Relaxed crystal structures

CsPt4Al4 (I4/m), relaxed in r2SCAN:
{"group": "I4/m", "cell": {"a": 8.97, "c": 4.533}, "sites": [["Cs", "2b", 0, 0, 0.5], ["Pt", "8h", 0.1751, 0.3147, 0], ["Al", "8h", 0.383, 0.0984, 0]]}

BaPt3Al4 (P4/mmm), relaxed in r2SCAN:
{"group": "P4/mmm", "cell": {"a": 4.229, "c": 8.86}, "sites": [["Ba", "1a", 0, 0, 0], ["Pt", "2h", 0.5, 0.5, 0.1819], ["Al", "4i", 0, 0.5, 0.338], ["Pt", "1b", 0, 0, 0.5]]}
